Relaxed surfaces of NbN2Ti (P4/nmm)

Miller indices refer to the conventional cell with roughly a = 3.0 Å, c = 8.8 Å. A slab's termination, or an adsorbate's site, needn't be the most stable one. Unless it was free, the lattice is the bulk crystal's, which may come from another functional.

A (110) slab (20 N, 10 Nb and 10 Ti atoms), relaxed in r2SCAN:
40
Lattice="4.3204 0 0 0 8.6974 0 0 0 23.4208" pbc="T T F"
N 2.16 1.161 7.163
N 0 7.536 7.163
N 0 3.307 7.424
N 2.16 5.39 7.424
Nb 0 1.048 7.517
Nb 2.16 7.65 7.517
Ti 2.16 3.285 7.567
Ti 0 5.413 7.567
Nb 2.16 1.074 9.471
Nb 0 7.624 9.471
N 0 1.179 9.568
Ti 0 3.326 9.594
N 2.16 3.273 9.568
N 0 5.425 9.568
Ti 2.16 5.371 9.594
N 2.16 7.519 9.568
Nb 0 1.143 11.71
N 2.16 1.12 11.71
N 0 3.301 11.71
Ti 2.16 3.314 11.71
Ti 0 5.383 11.71
N 2.16 5.396 11.71
N 0 7.578 11.71
Nb 2.16 7.555 11.71
Ti 0 3.326 13.827
Ti 2.16 5.371 13.827
Nb 2.16 1.074 13.949
N 0 1.179 13.853
N 2.16 3.273 13.853
N 0 5.425 13.853
N 2.16 7.519 13.853
Nb 0 7.624 13.949
Nb 0 1.048 15.904
Ti 2.16 3.285 15.853
Ti 0 5.413 15.853
Nb 2.16 7.65 15.904
N 0 3.307 15.997
N 2.16 5.39 15.997
N 2.16 1.161 16.258
N 0 7.536 16.258

A (001) slab (8 N, 4 Nb and 4 Ti atoms), relaxed in r2SCAN:
16
Lattice="3.055 0 0 0 3.055 0 0 0 30.1014" pbc="T T F"
N 0.764 0.764 7.356
Nb 2.291 2.291 7.651
Ti 0.764 0.764 9.64
N 2.291 2.291 9.683
Ti 2.291 2.291 11.701
N 0.764 0.764 11.782
N 2.291 2.291 13.814
Nb 0.764 0.764 14.04
Nb 2.291 2.291 16.061
N 0.764 0.764 16.287
N 2.291 2.291 18.319
Ti 0.764 0.764 18.401
N 0.764 0.764 20.418
Ti 2.291 2.291 20.461
Nb 0.764 0.764 22.45
N 2.291 2.291 22.745

A (113) slab (24 N, 12 Nb and 12 Ti atoms), relaxed in r2SCAN:
48
Lattice="4.3204 0 0 2.1602 10.8464 0 0 0 27.3989" pbc="T T F"
N 2.16 0.402 7.547
Nb 4.32 0.397 7.784
N 4.32 2.139 8.784
Ti 2.16 1.985 8.972
N 2.16 9.657 9.058
Nb 4.32 9.942 9.321
N 2.16 3.716 10.04
Ti 4.32 3.614 10.172
Ti 4.32 0.682 10.451
N 2.16 0.725 10.575
N 4.32 8.491 10.868
Nb 2.16 8.627 10.886
N 4.32 5.443 11.042
Nb 2.16 5.385 11.303
Ti 2.16 2.329 11.829
N 4.32 2.405 11.759
Ti 4.32 10.24 12.229
N 2.16 10.257 12.236
Nb 4.32 7.049 12.416
N 2.16 7.238 12.647
N 2.16 4.081 13.005
Nb 4.32 4.26 12.984
N 2.16 1.135 13.541
Ti 4.32 1.12 13.483
N 4.32 8.942 13.857
Ti 2.16 8.957 13.915
Nb 2.16 5.816 14.415
N 4.32 5.995 14.394
N 4.32 2.838 14.752
Nb 2.16 3.027 14.983
N 2.16 10.665 15.163
Ti 4.32 10.682 15.17
N 2.16 7.671 15.64
Ti 4.32 7.747 15.57
Nb 4.32 4.691 16.096
N 2.16 4.634 16.357
Nb 4.32 1.449 16.513
N 2.16 1.586 16.53
N 4.32 9.351 16.823
Ti 2.16 9.394 16.947
Ti 2.16 6.463 17.227
N 4.32 6.36 17.359
Nb 2.16 0.135 18.078
N 4.32 0.419 18.341
Ti 4.32 8.092 18.427
N 2.16 7.937 18.614
Nb 2.16 9.68 19.615
N 4.32 9.675 19.852

A (112) slab (24 N, 12 Nb and 12 Ti atoms), relaxed in r2SCAN:
48
Lattice="4.3204 0 0 0 9.7114 0 0 0 27.4002" pbc="T T F"
N 2.16 0.784 7.4
Nb 0 0.83 7.676
N 0 2.679 8.417
Ti 2.16 2.565 8.609
N 0 9.285 9.299
Nb 2.16 9.538 9.322
N 2.16 4.414 9.399
Ti 0 4.344 9.539
N 0 6.331 10.067
Ti 0 1.525 10.339
N 2.16 1.573 10.401
Nb 2.16 6.241 10.393
N 2.16 8.375 11.144
Nb 0 8.166 11.182
N 0 3.44 11.329
Ti 2.16 3.388 11.366
Nb 0 5.49 12.196
N 0 0.535 12.271
Ti 2.16 0.547 12.267
N 2.16 5.299 12.283
Nb 2.16 7.374 13.059
Ti 0 2.439 13.219
N 2.16 2.426 13.261
N 0 7.4 13.281
N 0 4.334 14.12
N 2.16 9.308 14.139
Ti 0 9.295 14.181
Nb 2.16 4.36 14.341
N 0 1.488 15.129
Ti 2.16 1.476 15.133
N 2.16 6.436 15.117
Nb 0 6.245 15.205
Ti 2.16 8.347 16.034
N 0 8.295 16.071
Nb 0 3.569 16.218
N 2.16 3.36 16.256
N 2.16 0.45 16.999
Nb 2.16 5.493 17.008
Ti 0 0.498 17.061
N 0 5.404 17.333
Ti 0 7.391 17.862
N 2.16 7.321 18.001
Nb 2.16 2.197 18.078
N 0 2.45 18.101
Ti 2.16 9.17 18.791
N 0 9.055 18.984
Nb 0 1.193 19.724
N 2.16 1.239 20.001

A (111) slab (20 N, 10 Nb and 10 Ti atoms), relaxed in r2SCAN:
40
Lattice="4.3204 0 0 2.1602 8.9617 0 0 0 24.7628" pbc="T T F"
N 2.16 1.066 7.381
Nb 4.32 1.149 7.593
N 4.32 3.115 7.915
Ti 2.16 3.011 8.17
N 2.16 4.995 8.49
Ti 4.32 4.967 8.659
N 4.32 7.017 8.729
Nb 2.161 6.981 9.111
Nb 2.16 0.059 9.351
N 4.32 0.315 9.388
Ti 4.32 2.434 10.05
N 2.16 2.426 10.063
Ti 2.16 4.52 10.614
N 4.32 4.468 10.605
Nb 4.32 6.642 11.034
N 2.16 6.569 11.167
Nb 2.16 8.764 11.454
N 4.32 8.808 11.584
Ti 2.16 1.94 12.091
N 4.32 1.892 12.093
N 2.16 3.946 12.67
Ti 4.32 3.898 12.672
N 4.32 5.991 13.179
Nb 2.16 6.035 13.309
N 2.16 8.23 13.596
Nb 4.32 8.158 13.729
Ti 4.321 1.317 14.149
N 2.16 1.369 14.158
Ti 2.16 3.403 14.713
N 4.321 3.411 14.699
N 2.16 5.523 15.375
Nb 4.32 5.778 15.412
Nb 2.16 7.818 15.652
N 4.32 7.782 16.034
Ti 2.16 0.87 16.104
N 4.32 0.843 16.273
Ti 4.321 2.827 16.593
N 2.16 2.723 16.848
Nb 2.161 4.688 17.17
N 4.321 4.771 17.382
